Relaxed structures: amorphous Si72Na21Zr7 oxide

A learned potential made each cell by melting and quenching, and DFT then relaxed it at 0 K.

A cell of the glass, with its volume free (Na8O64Si27Zr3), relaxed in r2SCAN+rVV10:
102
Lattice="11.4227 0 0 0 11.4227 0 0 0 11.4227" pbc="T T T"
O 8.916 7.621 0.244
Zr 2.735 10.227 0.244
O 5.647 6.814 0.523
Na 1.992 5.646 0.618
O 9.057 10.237 0.6
O 4.161 0.482 0.661
Zr 11.135 1.584 0.83
Si 10.165 6.808 0.826
O 5.398 2.748 0.9
O 6.831 0.239 1.048
O 9.14 1.328 1.282
O 9.728 5.258 1.277
Si 8.331 11.365 1.521
Na 7.448 3.806 1.582
O 10.956 7.728 1.881
O 0.034 11.393 1.977
Si 5.993 6.898 2.099
O 2.146 9.832 2.096
O 6.685 8.402 2.296
Zr 5.409 0.913 2.355
O 2.138 4.381 2.42
O 11.399 2.767 2.482
Na 4.311 4.125 2.519
O 6.888 5.707 2.627
O 4.506 6.827 2.878
Si 0.98 10.557 2.938
O 8.178 10.654 3.001
O 3.629 1.613 3.072
O 6.564 2.396 3.245
Si 1.071 3.634 3.307
Si 10.58 8.219 3.388
Si 7.626 9.157 3.368
O 5.202 10.753 3.521
O 8.979 8.275 3.572
O 11.417 9.531 3.788
Na 8.611 5.797 4.035
O 1.632 0.017 4.146
O 2.17 6.872 4.211
Si 2.609 1.334 4.261
Si 3.784 7.113 4.304
O 0.454 4.71 4.438
O 10.923 7.003 4.356
O 1.641 2.593 4.477
Si 6.271 2.892 4.73
O 4.11 8.639 4.728
O 4.889 3.759 4.829
Si 0.834 6.217 4.85
O 6.803 9.138 4.77
Si 5.278 9.744 4.774
O 7.482 3.835 5.327
O 4.353 6.178 5.485
O 6.068 1.57 5.648
O 3.375 1.12 5.666
Na 11.278 11.27 5.927
Si 4.385 4.682 6.126
O 5.09 10.591 6.135
Si 4.815 0.75 6.253
O 7.752 6.254 6.312
O 0.791 6.475 6.45
Na 1.133 3.103 6.747
Si 7.287 4.716 6.687
O 3.12 4.217 6.911
O 9.794 7.735 7.006
O 5.738 4.659 7.132
O 10.699 1.498 7.343
Si 8.262 7.359 7.426
Si 11.169 6.986 7.566
O 7.234 8.567 7.68
O 4.732 1.13 7.803
O 8.311 4.171 7.833
O 10.653 5.577 8.262
O 0.51 8.074 8.471
O 0.21 10.754 8.502
Si 11.226 0.964 8.727
Si 9.179 5.138 8.815
O 5.527 10.227 8.841
O 1.322 1.741 8.88
O 8.342 6.54 8.852
Si 4.847 0.207 9.092
Na 3.568 4.588 9.086
Si 6.401 8.887 9.06
Si 0.184 9.389 9.396
O 5.47 7.657 9.468
O 3.294 0.016 9.654
O 10.073 9.144 9.879
O 5.686 1.179 10.108
Si 2.311 1.343 10.059
O 10.453 1.124 10.153
O 9.322 4.409 10.243
O 7.468 9.29 10.201
Na 8.141 1.222 10.312
O 3.43 2.494 10.415
O 3.479 6.214 10.545
O 1.216 9.474 10.619
Si 4.564 7.318 10.823
Si 8.872 9.076 10.936
O 11.197 6.193 11.102
Si 4.694 1.823 11.262
Si 10.534 4.666 11.325
O 3.993 8.79 11.319
O 1.565 0.804 11.375
O 0.125 3.481 11.355

A cell of the glass, with its volume free (Na8O62Si27Zr2), relaxed in r2SCAN+rVV10:
99
Lattice="11.1473 0 0 0 11.1473 0 0 0 11.1473" pbc="T T T"
Na 1.259 1.373 0.019
O 2.918 9.514 0.015
O 4.809 2.035 0.07
O 10.514 2.509 0.072
O 4.565 4.751 0.125
O 8.244 8.59 0.102
O 5.588 8.842 0.062
O 0.951 6.503 0.236
O 10.918 8.995 0.328
Si 10.004 3.943 0.43
Si 9.419 9.58 0.531
O 3.521 7.196 0.631
Si 4.143 8.735 0.731
O 8.53 4.083 1.094
Si 3.868 5.69 1.249
Zr 6.804 5.025 1.38
O 2.498 4.893 1.556
Si 1.05 5.637 1.584
Si 5.077 2.02 1.7
O 10.955 4.619 1.662
Na 9.917 1.237 1.899
O 6.108 3.19 1.985
O 9.254 10.081 2.045
O 5.448 0.491 2.187
O 1.128 1.286 2.32
O 4.301 9.189 2.305
O 3.627 2.311 2.352
O 4.988 5.886 2.356
O 1.187 6.573 2.899
O 7.685 5.772 3.048
Si 2.458 1.477 3.108
Si 4.631 10.577 3.1
Na 9.334 4.247 3.353
O 3.217 0.057 3.621
Si 9.566 9.849 3.647
O 8.799 2.007 3.743
O 9.884 8.233 3.875
O 6.674 8.015 4.018
Na 4.363 7.293 4.081
O 10.74 10.718 4.171
O 8.126 10.16 4.349
Si 7.26 6.546 4.38
O 2.249 2.285 4.536
Si 1.443 6.319 4.499
O 5.425 10.182 4.474
Na 11.065 1.617 4.655
O 2.181 4.889 4.772
Na 1.335 9.617 4.774
Si 6.83 9.402 4.868
O 4.537 3.691 4.995
O 11.046 6.094 5.036
Si 8.085 2.168 5.131
O 2.274 7.53 5.09
O 7.202 3.566 5.172
O 5.997 5.866 5.161
Si 9.978 7.308 5.2
Si 2.94 3.563 5.255
O 8.522 6.622 5.412
Si 5.871 4.327 5.652
O 7.059 1.071 5.851
O 9.323 2.433 6.188
Na 3.927 10.762 6.231
O 10.52 8.231 6.426
O 6.929 9.034 6.424
O 2.797 3.284 6.845
O 1.816 10.413 6.82
O 0.427 1.537 7.095
Na 2.63 8.274 7.211
O 4.84 1.573 7.254
O 5.79 4.351 7.287
Si 6.442 1.127 7.362
Si 10.152 2.198 7.539
O 4.591 9.097 7.634
Si 1.346 0.374 7.822
Si 3.55 2.349 7.921
Si 6.134 9.28 7.858
Si 10.569 8.042 8.041
O 7.214 2.328 8.112
O 6.53 10.881 8.148
O 10.423 3.679 8.167
O 8.143 4.852 8.348
O 10.061 6.513 8.259
O 9.453 0.987 8.399
Si 6.888 3.883 8.399
O 2.583 1.204 8.511
O 9.737 9.338 8.613
O 0.906 8.092 8.739
Si 9.694 5.018 8.781
O 6.84 8.34 9.005
O 3.883 3.324 9.153
Si 10.014 10.848 9.206
O 0.51 11.027 9.181
O 6.35 3.838 9.923
O 9.984 5.025 10.347
Si 4.862 3.429 10.407
Si 6.87 8.011 10.603
Zr 1.372 8.262 10.691
O 9.404 10.896 10.704
O 6.791 6.481 11.086

A cell of the glass, with its volume free (Na8O64Si27Zr3), relaxed in r2SCAN+rVV10:
102
Lattice="11.1993 0 0 0 11.1993 0 0 0 11.1993" pbc="T T T"
Na 8.821 3.446 0.025
Na 11.072 1.398 0.073
O 8.336 6.352 0.296
O 1.628 2.839 0.514
O 1.834 6.295 0.484
O 9.674 8.758 0.517
Si 5.481 2.714 0.699
Si 11.07 9.63 0.735
O 5.868 9.612 0.811
O 5.853 1.228 1.157
Si 9.177 7.37 1.239
O 0.956 8.552 1.222
Na 8.141 0.512 1.35
Si 0.914 6.967 1.595
O 9.662 2.21 1.705
O 10.511 6.568 1.666
Zr 4.366 10.938 1.733
Na 5.272 7.565 1.841
O 10.98 10.838 1.782
O 5.498 3.745 1.93
Si 2.16 2.68 2.077
O 3.036 1.341 2.27
O 8.028 7.768 2.327
O 3.002 3.992 2.549
O 3.682 9.187 2.483
O 0.817 2.713 2.973
Si 4.509 4.427 3.022
O 9.17 10.003 3.03
Si 10.442 2.287 3.073
O 1.46 6.571 3.058
O 4.834 5.933 3.32
Si 8.008 8.979 3.411
O 6.588 9.727 3.506
Si 10.724 10.543 3.534
O 1.05 9.931 3.7
O 10.516 0.912 3.99
O 4.469 11.117 4.035
O 9.716 3.356 4.082
Zr 2.829 9.294 4.283
O 4.789 3.463 4.375
Si 1.063 6.668 4.623
Na 3.302 1.7 4.674
O 10.778 7.352 4.7
O 8.273 8.233 4.83
Si 5.634 10.253 4.763
O 7.336 4.168 5.054
Na 5.897 6.923 5.054
O 10.295 9.911 5.196
O 2.231 7.57 5.267
Si 8.788 3.5 5.365
O 0.86 5.217 5.363
Si 9.793 8.405 5.429
O 4.898 8.967 5.389
Si 5.839 3.765 5.555
O 6.612 11.178 5.708
O 8.454 2.002 5.996
O 2.498 10.221 6.091
Na 10.331 0.65 6.327
O 9.616 4.46 6.389
O 5.299 5.06 6.391
O 5.93 2.414 6.464
Si 7.081 1.263 6.58
Si 11.187 4.796 6.668
O 2.226 1.468 6.762
O 9.575 7.966 6.951
O 3.134 3.84 7.119
Na 3.537 8.328 7.193
O 0.575 3.439 7.342
Si 2.157 11.126 7.325
Si 4.248 4.893 7.644
Si 2.03 2.808 7.673
O 0.083 6.04 7.717
O 0.629 10.995 7.902
O 7.421 0.807 8.073
O 3.718 6.314 8.149
Si 10.415 7.329 8.151
O 3.12 10.762 8.541
O 9.47 10.472 8.615
O 0.181 8.506 8.707
O 5.096 4.118 8.788
Si 11 10.073 8.949
O 2.15 2.224 9.188
Si 8.459 0.421 9.287
O 7.132 5.6 9.347
O 9.366 6.908 9.266
O 5.292 9.923 9.463
O 2.512 4.593 9.823
Si 3.701 9.991 9.843
O 9.247 1.606 9.946
O 3.153 8.462 9.867
Si 5.911 4.761 10.018
Si 7.946 6.829 9.991
O 7.135 8.204 10.05
Zr 3.173 6.463 10.202
O 7.611 10.786 10.414
Si 2.633 3.136 10.463
Si 6.476 9.629 10.528
O 0.189 10.368 10.5
O 6.533 3.506 10.869
O 4.972 5.816 10.856
O 4.092 2.759 11.04
O 3.4 10.815 11.184

A cell of the glass, with its volume free (Na8O64Si27Zr3), relaxed in r2SCAN+rVV10:
102
Lattice="11.1254 0 0 0 11.1254 0 0 0 11.1254" pbc="T T T"
O 1.126 5.44 0.013
O 5.79 5.224 0.525
O 3.479 6.345 0.867
Si 7.313 5.302 1.046
O 9.33 2.686 1.107
O 2.67 1.533 1.17
Si 2.167 5.47 1.249
O 0.294 10.517 1.348
O 7.582 6.842 1.504
O 4.567 10.604 1.526
O 2.564 3.986 1.773
Na 5.082 3.473 1.976
Na 1.715 8.556 2.009
O 7.403 4.05 2.09
O 7.422 1.29 2.331
Si 2.353 2.495 2.429
Si 8.355 2.692 2.426
O 7.585 9.522 2.376
O 1.515 6.231 2.533
Si 7.721 7.919 2.716
O 0.93 2.121 3.049
Si 3.984 10.309 3.01
Si 7.963 11 3.008
O 2.399 10.568 3.095
Zr 0.393 0.059 3.25
O 9.531 0.131 3.2
O 9.125 7.568 3.398
O 4.288 8.742 3.402
O 3.544 2.363 3.566
O 6.54 7.434 3.736
O 8.94 2.955 3.869
O 5.223 4.621 3.914
O 0.23 9.205 4
O 4.693 0.126 4.143
Si 1.531 6.102 4.179
Na 7.395 4.801 4.266
Si 5.212 7.981 4.494
O 7.391 10.933 4.53
Na 10.984 3.514 4.589
O 2.632 5.015 4.714
O 0.039 5.861 4.696
O 2.1 7.527 4.692
Si 4.111 1.468 4.819
Si 4.261 5.169 5.012
Si 1.162 8.724 5.222
O 4.527 6.772 5.326
Zr 9.686 7.392 5.275
O 0.386 0.601 5.352
Na 9.165 1.262 5.441
O 5.712 9.042 5.6
O 5.312 2.14 5.684
Si 7.104 9.857 5.705
O 2.192 9.798 5.843
O 2.925 1.203 5.904
O 8.348 8.845 5.884
O 8.718 5.741 5.963
Si 1.691 0.188 6.187
O 0.108 8.183 6.341
O 7.223 3.711 6.526
O 4.563 4.476 6.52
Si 5.66 3.287 6.771
O 6.81 10.912 6.918
O 9.87 3.449 6.991
Si 8.579 4.503 6.968
O 1.385 11.112 7.785
Na 3.531 6.965 7.871
O 0.945 2.456 8.057
O 5.565 2.85 8.343
Si 10.803 3.402 8.382
Na 0.64 8.947 8.365
O 8.577 4.967 8.494
Si 6.889 10.55 8.465
O 0.38 4.806 8.692
O 8.501 10.513 8.732
Si 1.536 1.183 8.877
O 6.215 9.131 8.858
Na 3.457 3.729 9.076
O 1.607 7.14 9.073
O 3.043 1.416 9.321
O 6.07 0.484 9.382
O 4.326 5.731 9.505
O 7.596 7.038 9.507
O 9.989 2.79 9.628
Si 6.053 2.096 9.723
Si 8.753 5.957 9.747
Si 0.635 6.089 9.692
O 10.205 6.638 9.88
Si 6.783 8.272 10.126
O 0.58 0.874 10.152
O 7.531 2.541 10.161
O 10.594 9.679 10.196
Si 9.053 10.223 10.239
Si 9.004 2.153 10.741
O 2.24 10.137 10.73
O 5.012 2.204 10.931
Si 4.73 6.268 10.917
O 7.923 9.213 10.858
Si 0.693 10.571 10.945
O 9.041 0.538 10.955
O 8.438 5.056 11.044
O 5.498 7.748 10.951
Zr 3.753 0.491 11.11

A cell of the glass, with its volume free (Na8O64Si28Zr2), relaxed in r2SCAN+rVV10:
102
Lattice="11.3196 0 0 0 11.3196 0 0 0 11.3196" pbc="T T T"
O 7.78 5.989 0.028
Si 7.358 7.562 0.022
Na 8.339 1.422 0.121
O 0.714 3.707 0.171
O 3.732 2.824 0.344
Si 1.4 5.155 0.264
O 6.316 0.699 0.432
O 8.632 8.458 0.414
Si 5.183 10.944 0.561
O 3.657 0.195 0.689
O 7.815 3.515 0.723
Na 9.821 5.129 0.709
Si 2.83 1.556 0.763
O 10.542 1.683 0.805
Si 6.87 4.824 0.754
O 6.079 7.644 1.01
Zr 10.484 8.903 1.506
O 1.223 9.352 1.639
O 9.664 10.785 1.617
O 1.488 5.517 1.823
O 5.463 10.059 1.929
O 10.689 6.936 2.029
O 3.665 8.137 1.959
Si 5.244 8.452 2.105
Si 10.033 0.942 2.178
O 2.235 1.804 2.231
O 6.652 5.018 2.326
Na 7.395 11.082 2.446
O 8.637 1.631 2.59
O 10.108 3.801 2.659
Si 2.309 8.732 2.653
Si 0.607 6.386 2.912
Zr 7.985 3.655 3.033
O 11.275 0.893 3.24
O 1.606 7.519 3.487
O 5.924 8.075 3.514
Si 1.363 1.64 3.576
O 10.436 9.131 3.595
O 2.872 9.788 3.763
Si 10.921 3.969 4.019
O 0.996 3.095 4.164
O 8.605 5.278 4.178
O 0.162 5.483 4.188
O 6.729 3.177 4.568
O 7.35 10.074 4.575
O 2.25 0.846 4.693
Si 6.649 8.59 4.839
O 8.793 1.044 5.125
Si 10.797 9.3 5.134
Si 2.316 10.576 5.053
O 10.08 3.362 5.306
O 7.825 7.608 5.338
O 0.837 10.14 5.449
Si 8.25 6.038 5.53
Si 8.308 10.901 5.628
O 11.04 7.932 5.947
O 5.468 8.724 5.92
O 9.604 10.032 5.976
Si 9.197 2.269 6.12
Si 6.641 3.73 6.086
O 6.98 5.313 6.242
O 3.401 10.349 6.286
O 9.508 5.948 6.599
O 7.89 2.921 6.831
Na 0.745 3.344 6.81
O 5.21 3.546 6.819
O 3.033 7.814 6.752
Si 4.166 8.971 6.817
O 7.414 11.194 6.909
Na 4.182 1.161 7
Si 10.813 6.784 7.015
O 0.937 5.969 7.076
O 10.224 1.709 7.245
O 2.745 2.867 7.352
Si 3.875 3.879 7.734
O 3.431 5.468 7.734
Si 2.342 6.643 7.652
O 4.76 9.107 8.313
Si 7.122 0.33 8.437
O 5.756 1.065 8.58
O 10.6 7.315 8.565
Si 10.085 1.11 8.772
O 1.855 7.4 9.04
O 8.444 1.109 9.094
O 10.77 11.07 9.131
O 7.159 10.178 9.172
O 4.373 3.673 9.288
Si 5.879 9.227 9.484
Na 9.375 9.328 9.479
O 10.761 2.354 9.64
Si 0.383 7.398 9.793
O 6.674 7.86 9.871
Na 6.127 2.411 10.249
Na 1.294 10.424 10.398
O 0.36 6.037 10.701
O 11.29 8.609 10.742
O 5.032 9.818 10.714
Si 4.067 4.148 10.786
O 2.861 5.203 10.905
O 1.595 1.34 11.012
Si 0.234 2.251 11.037
O 5.477 4.719 11.268

A cell of the glass, with its volume free (Na8O64Si27Zr3), relaxed in r2SCAN+rVV10:
102
Lattice="11.2676 0 0 0 11.2676 0 0 0 11.2676" pbc="T T T"
O 4.313 3.589 0.001
O 11.098 4.984 0.056
Si 6.863 9.489 0.114
Si 2.76 3.954 0.285
Si 8.047 6.612 0.324
O 9.637 7.111 0.4
O 7.101 7.902 0.595
O 3.702 10.441 0.692
O 0.254 0.782 0.804
O 3.215 7.935 0.986
O 2.064 2.752 1.097
Si 10.765 6.177 1.137
O 4.905 1.342 1.153
O 2.778 5.289 1.198
O 0.821 7.095 1.295
O 7.858 5.44 1.421
O 6.253 10.206 1.49
Si 4.892 11.044 1.621
Si 2.364 6.763 1.663
Si 0.85 1.914 1.812
Zr 9.127 3.736 1.852
O 8.382 1.826 2.257
O 10.994 2.93 2.333
O 10.32 5.488 2.514
Na 6.621 6.732 2.932
O 1.579 1.101 3.004
O 4.362 11.138 3.147
O 2.62 6.774 3.277
O 1.525 9.237 3.385
Na 4.571 2.398 3.502
Si 8.261 1.855 3.838
O 5.66 4.446 3.828
Zr 2.528 10.906 3.864
O 8.215 3.558 3.979
O 8.026 8.133 4.002
Na 0.663 4.063 4.333
Si 2.058 7.991 4.251
O 6.896 1.288 4.518
Na 9.868 6.846 4.461
O 9.587 1.445 4.669
Si 6.9 4.212 4.771
Na 3.768 5.184 4.818
O 3.422 8.681 4.933
O 2.985 3.019 5.176
O 0.996 7.35 5.233
Si 7.576 8.908 5.282
O 5.985 9.437 5.288
O 7.516 5.602 5.363
O 2.397 0.341 5.659
O 5.298 6.95 5.742
O 0.611 2.204 5.814
Si 4.777 8.511 5.839
O 8.546 10.114 5.766
Si 2.233 1.92 6.046
Si 6.421 1.616 6.101
Si 10.348 1.806 6.062
O 6.592 3.267 6.078
O 11.25 5.173 6.444
Si 6.74 6.537 6.443
O 5.003 1.231 6.614
O 7.576 7.896 6.627
O 9.628 3.106 6.711
O 2.989 5.663 6.914
O 10.181 0.504 7.01
O 7.556 0.902 7.055
Si 8.725 11.042 7.062
Zr 1.411 6.575 7.152
Na 4.273 3.646 7.285
Si 10.264 4.405 7.448
O 4.449 8.861 7.375
O 2.504 2.05 7.682
O 1.802 8.536 7.737
O 6.504 5.721 7.824
O 9.102 5.467 7.879
Si 3.138 9.189 8.298
Na 5.652 10.908 8.273
O 3.166 10.806 8.353
O 8.627 10.211 8.454
Si 7.757 5.2 8.742
O 10.977 3.886 8.839
Si 2.828 1.012 8.88
O 7.672 3.601 8.954
O 0.684 6.293 9.137
O 8.712 1.18 9.743
O 4.122 1.501 9.745
Si 0.539 4.856 9.846
O 3.396 8.663 9.812
O 1.555 0.883 9.864
Si 9.024 10.872 9.897
Na 11.133 8.264 10.002
O 10.633 10.632 10.023
O 2.005 4.198 10.146
O 7.779 6.052 10.095
O 5.968 9.803 10.145
Si 7.973 2.551 10.158
O 6.493 2.156 10.636
Si 0.676 11.174 10.795
Si 4.952 2.121 11
O 1.431 9.748 11.125
O 8.39 10.096 11.148
O 8.883 3.283 11.246
Si 2.981 9.197 11.262
